Relaxed structures from a DFT study of these cases:
- a 2-atom Pd cluster on bare tetragonal W2N(001), of the β-Mo2N type
- a single Pd adatom on bare tetragonal W2N(001), of the β-Mo2N type
- a 3-atom Pd cluster on bare tetragonal W2N(001), of the β-Mo2N type
- a 4-atom Pd cluster on bare tetragonal W2N(001), of the β-Mo2N type
- a 5-atom Pd cluster on bare tetragonal W2N(001), of the β-Mo2N type
- a 6-atom Pd cluster on bare tetragonal W2N(001), of the β-Mo2N type

They can include metastable forms and reference structures, such as a clean host or a free molecule. Learned potentials proposed many of the starting structures, and made any amorphous part.

A slab (N32Pd6W64), relaxed in RPBE with the first 48 atoms held:
102
Lattice="12.1025 0 0 0 12.1025 0 0 0 24.8" pbc="T T F"
W 3.026 0 2
W 9.077 0 2
W 0 3.026 2
W 6.051 3.026 2
W 3.026 6.051 2
W 9.077 6.051 2
W 0 9.077 2
W 6.051 9.077 2
N 4.538 1.513 2.143
N 10.59 1.513 2.143
N 1.513 4.538 2.143
N 7.564 4.538 2.143
N 4.538 7.564 2.143
N 10.59 7.564 2.143
N 1.513 10.59 2.143
N 7.564 10.59 2.143
W 0 0 2.286
W 6.051 0 2.286
W 3.026 3.026 2.286
W 9.077 3.026 2.286
W 0 6.051 2.286
W 6.051 6.051 2.286
W 3.026 9.077 2.286
W 9.077 9.077 2.286
W 1.513 1.513 3.96
W 7.564 1.513 3.96
W 4.538 4.538 3.96
W 10.59 4.538 3.96
W 1.513 7.564 3.96
W 7.564 7.564 3.96
W 4.538 10.59 3.96
W 10.59 10.59 3.96
N 3.026 0 4.103
N 9.077 0 4.103
N 0 3.026 4.103
N 6.051 3.026 4.103
N 3.026 6.051 4.103
N 9.077 6.051 4.103
N 0 9.077 4.103
N 6.051 9.077 4.103
W 4.538 1.513 4.246
W 10.59 1.513 4.246
W 1.513 4.538 4.246
W 7.564 4.538 4.246
W 4.538 7.564 4.246
W 10.59 7.564 4.246
W 1.513 10.59 4.246
W 7.564 10.59 4.246
W 9.076 3.027 5.994
N 1.523 1.505 6.13
N 7.575 1.528 6.149
N 4.531 4.547 6.126
N 10.574 4.528 6.149
N 1.51 7.555 6.13
N 7.555 7.571 6.126
N 4.548 10.592 6.13
N 10.598 10.579 6.13
W 6.067 0.006 6.221
W 3.035 3.032 6.199
W 12.097 6.036 6.221
W 6.035 6.068 6.171
W 3.03 9.073 6.19
W 9.071 9.067 6.199
W 0.022 12.081 6.209
W 6.03 3.01 6.377
W 0.042 3.056 6.356
W 3.05 6.078 6.413
W 9.093 6.072 6.378
W 0.034 9.107 6.395
W 6.024 9.053 6.413
W 2.996 12.069 6.395
W 9.046 12.06 6.356
W 4.549 1.536 8.106
W 10.573 1.529 8.097
N 9.093 3.01 8.052
W 1.477 4.479 8.106
W 4.524 7.578 8.091
W 10.567 7.553 8.106
W 1.516 10.586 8.089
W 7.623 10.626 8.106
W 7.474 1.386 8.233
W 1.42 1.575 8.19
W 4.644 4.467 8.199
W 10.717 4.629 8.233
W 7.636 7.459 8.199
W 1.529 7.588 8.16
W 4.515 10.574 8.16
W 10.528 10.683 8.19
W 7.574 4.528 8.312
N 3.027 3.025 8.414
N 5.98 6.123 8.373
N 9.078 9.076 8.414
N 0.047 12.055 8.442
N 0.088 6.124 8.484
N 3.017 9.086 8.518
N 5.98 12.015 8.483
Pd 9.131 0.243 10.034
Pd 6.008 2.827 10.006
Pd 11.858 2.971 10.034
Pd 9.275 6.093 10.006
Pd 8.872 3.229 10.395
Pd 6.941 5.161 10.851

A slab (N32Pd6W64, net moment 0.3 μB), relaxed in r2SCAN+rVV10 with the first 48 atoms held:
102
Lattice="12.1025 0 0 0 12.1025 0 0 0 24.8" pbc="T T F"
W 3.026 0 2
W 9.077 0 2
W 0 3.026 2
W 6.051 3.026 2
W 3.026 6.051 2
W 9.077 6.051 2
W 0 9.077 2
W 6.051 9.077 2
N 4.538 1.513 2.143
N 10.59 1.513 2.143
N 1.513 4.538 2.143
N 7.564 4.538 2.143
N 4.538 7.564 2.143
N 10.59 7.564 2.143
N 1.513 10.59 2.143
N 7.564 10.59 2.143
W 0 0 2.286
W 6.051 0 2.286
W 3.026 3.026 2.286
W 9.077 3.026 2.286
W 0 6.051 2.286
W 6.051 6.051 2.286
W 3.026 9.077 2.286
W 9.077 9.077 2.286
W 1.513 1.513 3.96
W 7.564 1.513 3.96
W 4.538 4.538 3.96
W 10.59 4.538 3.96
W 1.513 7.564 3.96
W 7.564 7.564 3.96
W 4.538 10.59 3.96
W 10.59 10.59 3.96
N 3.026 0 4.103
N 9.077 0 4.103
N 0 3.026 4.103
N 6.051 3.026 4.103
N 3.026 6.051 4.103
N 9.077 6.051 4.103
N 0 9.077 4.103
N 6.051 9.077 4.103
W 4.538 1.513 4.246
W 10.59 1.513 4.246
W 1.513 4.538 4.246
W 7.564 4.538 4.246
W 4.538 7.564 4.246
W 10.59 7.564 4.246
W 1.513 10.59 4.246
W 7.564 10.59 4.246
W 6.033 6.029 5.893
W 9.084 9.091 5.876
W 6.03 0.003 6.144
N 1.512 1.515 6.082
N 7.556 1.516 6.07
W 9.093 3.027 6.144
N 4.554 4.547 6.083
N 10.598 4.524 6.087
W 0.014 6.025 6.132
N 1.512 7.558 6.079
W 3.027 9.089 6.13
N 4.526 10.599 6.09
N 10.562 10.583 6.097
W 3.05 3.04 6.158
N 7.561 7.56 6.155
W 12.092 12.094 6.158
W 3.032 0.023 6.346
W 9.095 0.04 6.333
W 6.024 2.99 6.345
W 2.999 6.02 6.34
W 9.044 6.028 6.3
W 0.047 9.126 6.307
W 6.058 9.073 6.317
W 0.01 3.021 6.35
N 6.03 6.03 7.927
N 9.114 9.103 7.896
W 4.537 1.492 7.992
W 10.578 1.509 7.982
W 1.507 4.544 7.984
W 7.566 4.608 7.984
W 4.596 7.562 7.975
W 10.55 7.56 7.97
W 1.496 10.543 8.019
W 7.576 10.52 7.971
W 1.53 1.521 8.083
W 7.57 1.516 8.071
W 4.468 4.489 8.119
W 10.504 4.612 8.116
W 1.466 7.628 8.096
W 4.62 10.544 8.12
W 10.721 10.648 8.141
N 6.058 0.036 8.342
N 9.087 3 8.343
N 0.043 6.017 8.304
W 7.588 7.577 8.273
N 3.034 9.088 8.299
N 0.053 0.075 8.406
N 3.01 2.995 8.427
Pd 11.913 9.011 9.831
Pd 9.053 6.121 9.874
Pd 6.132 9.049 9.869
Pd 6.172 6.178 10.11
Pd 9.059 9.011 10.124
Pd 7.602 7.597 11.667

A slab (N32Pd6W64), relaxed in RPBE with the first 48 atoms held:
102
Lattice="12.1025 0 0 0 12.1025 0 0 0 24.8" pbc="T T F"
W 3.026 0 2
W 9.077 0 2
W 0 3.026 2
W 6.051 3.026 2
W 3.026 6.051 2
W 9.077 6.051 2
W 0 9.077 2
W 6.051 9.077 2
N 4.538 1.513 2.143
N 10.59 1.513 2.143
N 1.513 4.538 2.143
N 7.564 4.538 2.143
N 4.538 7.564 2.143
N 10.59 7.564 2.143
N 1.513 10.59 2.143
N 7.564 10.59 2.143
W 0 0 2.286
W 6.051 0 2.286
W 3.026 3.026 2.286
W 9.077 3.026 2.286
W 0 6.051 2.286
W 6.051 6.051 2.286
W 3.026 9.077 2.286
W 9.077 9.077 2.286
W 1.513 1.513 3.96
W 7.564 1.513 3.96
W 4.538 4.538 3.96
W 10.59 4.538 3.96
W 1.513 7.564 3.96
W 7.564 7.564 3.96
W 4.538 10.59 3.96
W 10.59 10.59 3.96
N 3.026 0 4.103
N 9.077 0 4.103
N 0 3.026 4.103
N 6.051 3.026 4.103
N 3.026 6.051 4.103
N 9.077 6.051 4.103
N 0 9.077 4.103
N 6.051 9.077 4.103
W 4.538 1.513 4.246
W 10.59 1.513 4.246
W 1.513 4.538 4.246
W 7.564 4.538 4.246
W 4.538 7.564 4.246
W 10.59 7.564 4.246
W 1.513 10.59 4.246
W 7.564 10.59 4.246
W 6.032 6.028 5.968
W 9.09 9.091 5.961
N 1.513 1.514 6.14
N 7.56 1.519 6.127
N 4.546 4.54 6.135
N 10.599 4.531 6.144
N 1.515 7.562 6.134
N 4.532 10.598 6.145
N 10.572 10.59 6.15
W 3.045 3.036 6.227
W 9.093 3.033 6.219
W 0.006 6.034 6.215
N 7.563 7.561 6.237
W 3.031 9.086 6.21
W 6.036 12.1 6.218
W 12.093 12.095 6.234
W 3.037 0.025 6.413
W 9.093 0.035 6.4
W 0.009 3.022 6.419
W 6.03 2.998 6.41
W 3.004 6.026 6.406
W 9.046 6.041 6.372
W 0.036 9.114 6.373
W 6.067 9.071 6.388
N 6.04 6.04 8.034
N 9.107 9.092 8.017
W 4.539 1.5 8.095
W 10.582 1.508 8.089
W 1.513 4.542 8.089
W 7.571 4.604 8.094
W 4.593 7.571 8.086
W 10.561 7.558 8.097
W 1.49 10.547 8.12
W 7.572 10.526 8.088
W 1.532 1.522 8.174
W 7.57 1.514 8.16
W 4.48 4.499 8.21
W 10.511 4.598 8.21
W 1.461 7.621 8.189
W 4.614 10.551 8.212
W 10.706 10.628 8.236
N 0.041 6.012 8.433
W 7.577 7.573 8.409
N 3.032 9.086 8.418
N 6.057 0.036 8.468
N 0.043 0.069 8.527
N 9.082 2.997 8.468
N 3.017 3.003 8.555
Pd 9.058 6.099 10.048
Pd 11.96 9.046 10.017
Pd 6.092 9.055 10.047
Pd 6.113 6.119 10.283
Pd 9.017 9.038 10.312
Pd 7.557 7.569 11.907
